Relaxed structures: P63/mmc NbSe2(0001) on I4/mmm Bi2O2Se(101)

10 cells of NbSe2(0001) on 4 of Bi2O2Se(101), with [1-210] along [1-1-1]; the film is strained by +0.0% and −4.2% in the plane and +1.5% along its normal. The learned potential PET-MAD placed the film on the substrate, for up to three pairs of terminations. DFT then relaxed up to 6 Å on each side of the interface, with the rest of the substrate held and the rest of the film rigid, and the same atoms of each slab alone.

The interface (48 Bi, 20 Nb, 48 O and 64 Se atoms), relaxed in r2SCAN+rVV10:
180
Lattice="1.9422 6.4131 0 -13.5957 6.4131 0 0 0 48" pbc="T T F"
Bi -0.015 1.358 7.418
Bi -9.727 7.771 7.418
Bi -5.842 7.771 7.418
Bi -1.958 7.771 7.418
O -1.944 2.593 7.595
O -11.655 9.007 7.595
O -7.77 9.007 7.595
O -3.886 9.007 7.595
Se -11.648 5.836 8.518
Se -7.763 5.836 8.518
Se -3.879 5.837 8.518
Se 0.006 5.836 8.518
O -3.885 2.232 9.398
O -0.001 2.232 9.398
O -9.712 8.645 9.398
O -5.827 8.645 9.398
Bi -5.829 3.426 9.607
Bi -1.945 3.426 9.607
Bi -11.656 9.839 9.607
Bi -7.772 9.839 9.607
Bi -0.001 0.46 10.993
Bi -9.712 6.873 10.993
Bi -5.828 6.873 10.993
Bi -1.943 6.873 10.993
O -1.942 1.754 11.278
O -11.653 8.167 11.278
O -7.769 8.167 11.278
O -3.884 8.167 11.278
Se -7.769 4.706 12.198
Se -3.884 4.706 12.198
Se 0 4.706 12.198
Se -9.711 11.119 12.198
O 0 1.205 13.124
O -9.711 7.618 13.124
O -5.827 7.618 13.124
O -1.942 7.618 13.124
Bi -1.942 2.407 13.506
Bi -11.653 8.82 13.506
Bi -7.769 8.82 13.506
Bi -3.884 8.82 13.506
Bi -9.711 5.828 14.593
Bi -5.827 5.828 14.593
Bi -1.942 5.828 14.593
Bi -11.653 12.241 14.593
O -11.653 7.03 14.975
O -7.769 7.03 14.975
O -3.884 7.03 14.975
O 0 7.03 14.975
Se -3.884 3.529 15.9
Se 0 3.529 15.9
Se -9.711 9.942 15.9
Se -5.827 9.942 15.9
O 0 0.029 16.826
O -9.711 6.442 16.826
O -5.827 6.442 16.826
O -1.942 6.442 16.826
Bi -1.942 1.231 17.208
Bi -11.653 7.644 17.208
Bi -7.769 7.644 17.208
Bi -3.884 7.644 17.208
Bi -9.711 4.652 18.295
Bi -5.827 4.652 18.295
Bi -1.942 4.652 18.295
Bi -11.653 11.065 18.295
O -11.653 5.854 18.677
O -7.769 5.854 18.677
O -3.884 5.854 18.677
O 0 5.853 18.677
Se -3.884 2.353 19.603
Se 0 2.353 19.603
Se -9.711 8.766 19.603
Se -5.827 8.766 19.603
O -9.711 5.265 20.528
O -5.827 5.265 20.528
O -1.942 5.265 20.528
O -11.653 11.678 20.528
Bi -11.653 6.467 20.91
Bi -7.769 6.467 20.91
Bi -3.884 6.467 20.91
Bi 0 6.467 20.91
Bi -5.827 3.475 21.997
Bi -1.942 3.475 21.997
Bi -11.653 9.888 21.997
Bi -7.769 9.888 21.997
O -7.769 4.677 22.379
O -3.884 4.677 22.379
O 0 4.677 22.379
O -9.711 11.09 22.379
Se 0.005 1.166 23.24
Se -9.707 7.58 23.24
Se -5.823 7.579 23.239
Se -1.939 7.578 23.239
O -5.824 4.119 24.217
O -1.941 4.121 24.219
O -11.652 10.541 24.22
O -7.766 10.539 24.218
Bi -7.769 5.383 24.523
Bi -3.884 5.382 24.525
Bi -0.006 5.392 24.522
Bi -9.721 11.809 24.515
Bi -1.939 2.448 25.914
Bi -3.881 8.847 25.895
Bi -11.657 8.873 25.918
Bi -7.769 8.861 25.895
O -3.882 3.626 26.08
O 0.001 3.638 26.084
O -5.821 10.038 26.076
O -9.706 10.052 26.075
Se -9.672 6.449 26.999
Se -5.815 6.436 27.002
Se -1.947 6.443 26.985
Se -13.581 6.456 26.98
O -5.819 3.24 27.889
O -1.934 3.275 27.902
O -11.65 9.706 27.899
O -7.766 9.672 27.884
Bi -7.766 4.489 28.105
Bi -3.91 4.488 28.111
Bi -0.013 4.514 28.111
Bi -9.694 10.95 28.083
Se -3.572 2.446 30.906
Se -11.544 6.94 30.945
Se -8.258 7.587 30.943
Se -4.946 8.228 30.907
Se -0.252 3.076 31.042
Se -9.25 4.377 31.042
Se -5.912 5.003 30.982
Se -2.589 5.645 30.97
Se 0.685 6.305 30.998
Se -10.569 10.115 31.031
Nb -5.417 3.039 32.633
Nb -4.463 6.364 32.631
Nb 0.23 1.12 32.691
Nb -2.174 3.705 32.66
Nb 1.224 4.427 32.706
Nb -7.77 5.716 32.664
Nb -1.225 7.008 32.658
Nb -10.108 8.183 32.687
Nb -6.781 8.806 32.651
Nb -9.195 11.505 32.705
Se -0.286 3.09 34.324
Se -9.212 4.36 34.306
Se -5.899 4.997 34.286
Se -2.626 5.649 34.318
Se -4.934 8.219 34.347
Se -3.593 2.453 34.373
Se 0.651 6.312 34.35
Se -11.542 6.947 34.416
Se -8.235 7.583 34.366
Se -10.562 10.118 34.381
Se -1.725 1.764 37.39
Se -7.358 3.688 37.39
Se -4.056 4.329 37.39
Se -0.754 4.971 37.39
Se -9.688 6.253 37.39
Se -6.387 6.894 37.39
Se -3.085 7.536 37.39
Se -12.019 8.818 37.39
Se -8.717 9.46 37.39
Se -11.048 12.025 37.39
Nb 0.135 1.113 39.063
Nb -5.497 3.037 39.063
Nb -2.196 3.678 39.063
Nb 1.106 4.319 39.063
Nb -7.828 5.602 39.063
Nb -4.526 6.243 39.063
Nb -1.224 6.885 39.063
Nb -10.159 8.167 39.063
Nb -6.857 8.809 39.063
Nb -9.187 11.374 39.063
Se -1.725 1.766 40.76
Se -7.358 3.69 40.76
Se -4.056 4.331 40.76
Se -0.754 4.972 40.76
Se -9.688 6.255 40.76
Se -6.387 6.896 40.76
Se -3.085 7.537 40.76
Se -12.019 8.82 40.76
Se -8.717 9.461 40.76
Se -11.048 12.027 40.76

The strained slab of P63/mmc NbSe2(0001) alone (20 Nb and 40 Se atoms), relaxed in r2SCAN+rVV10:
60
Lattice="1.9422 6.4131 0 -13.5957 6.4131 0 0 0 23.04" pbc="T T F"
Se -3.571 2.457 6.646
Se -0.27 3.098 6.645
Se -9.204 4.381 6.646
Se -5.903 5.022 6.648
Se -2.601 5.664 6.644
Se 0.7 6.306 6.644
Se -11.535 6.947 6.646
Se -8.233 7.588 6.642
Se -4.932 8.229 6.646
Se -10.564 10.152 6.648
Nb 0.197 1.186 8.339
Nb -5.431 3.109 8.339
Nb -2.13 3.755 8.339
Nb 1.167 4.397 8.339
Nb -7.767 5.681 8.34
Nb -4.462 6.32 8.339
Nb -1.163 6.958 8.339
Nb -10.091 8.239 8.339
Nb -6.796 8.882 8.34
Nb -9.122 11.449 8.34
Se -3.57 2.456 10.017
Se -0.27 3.097 10.017
Se -9.203 4.38 10.018
Se -5.903 5.021 10.015
Se -2.601 5.663 10.018
Se 0.7 6.305 10.018
Se -11.535 6.946 10.017
Se -8.233 7.587 10.021
Se -4.932 8.228 10.017
Se -10.564 10.152 10.015
Se -1.735 1.769 12.993
Se -7.368 3.693 12.993
Se -4.066 4.334 12.993
Se -0.764 4.976 12.993
Se -9.699 6.258 12.993
Se -6.397 6.899 12.993
Se -3.095 7.541 12.993
Se -12.029 8.823 12.993
Se -8.727 9.465 12.993
Se -11.058 12.03 12.993
Nb 0.125 1.118 14.667
Nb -5.507 3.042 14.667
Nb -2.206 3.683 14.667
Nb 1.096 4.324 14.667
Nb -7.838 5.607 14.667
Nb -4.536 6.248 14.667
Nb -1.234 6.89 14.667
Nb -10.169 8.172 14.667
Nb -6.867 8.814 14.667
Nb -9.198 11.379 14.667
Se -1.735 1.771 16.363
Se -7.368 3.695 16.363
Se -4.066 4.336 16.363
Se -0.764 4.977 16.363
Se -9.699 6.26 16.363
Se -6.397 6.901 16.363
Se -3.095 7.543 16.363
Se -12.029 8.825 16.363
Se -8.727 9.466 16.363
Se -11.058 12.032 16.363
